Relaxed structures: MgBr2 on PbBi2Te4

In the stack, the two sheets are strained by up to about 3% to share a cell.

The stack (Bi6Br8Mg4Pb3Te12), relaxed in r2SCAN+rVV10:
33
Lattice="7.6592 0 0 3.8296 6.633 0 0 0 31.8553" pbc="T T F"
Te 5.112 0.001 6.999
Te 1.282 2.213 6.998
Te 5.112 4.424 6.999
Bi 2.559 0.001 8.68
Bi 6.388 2.213 8.68
Bi 2.557 4.423 8.68
Te 0.005 0.001 10.715
Te 3.835 2.213 10.716
Te 7.665 4.424 10.713
Pb 5.112 0.001 12.672
Pb 1.282 2.212 12.672
Pb 5.11 4.424 12.672
Te 2.555 0.006 14.627
Te 6.385 2.208 14.628
Te 2.565 4.423 14.626
Bi 0.003 0.003 16.656
Bi 3.835 2.21 16.655
Bi 7.667 4.424 16.651
Te 8.929 2.225 18.332
Te 5.131 4.421 18.32
Te 8.934 6.624 18.337
Br 6.059 1.287 21.841
Br 7.962 4.588 21.829
Br 2.234 1.26 21.851
Br 4.114 4.593 21.865
Mg 0.29 0.166 23.339
Mg 4.122 0.163 23.338
Mg 2.204 3.481 23.338
Mg 6.035 3.482 23.338
Br 7.968 2.381 24.848
Br 6.051 5.693 24.85
Br 9.875 5.7 24.85
Br 4.137 2.379 24.85
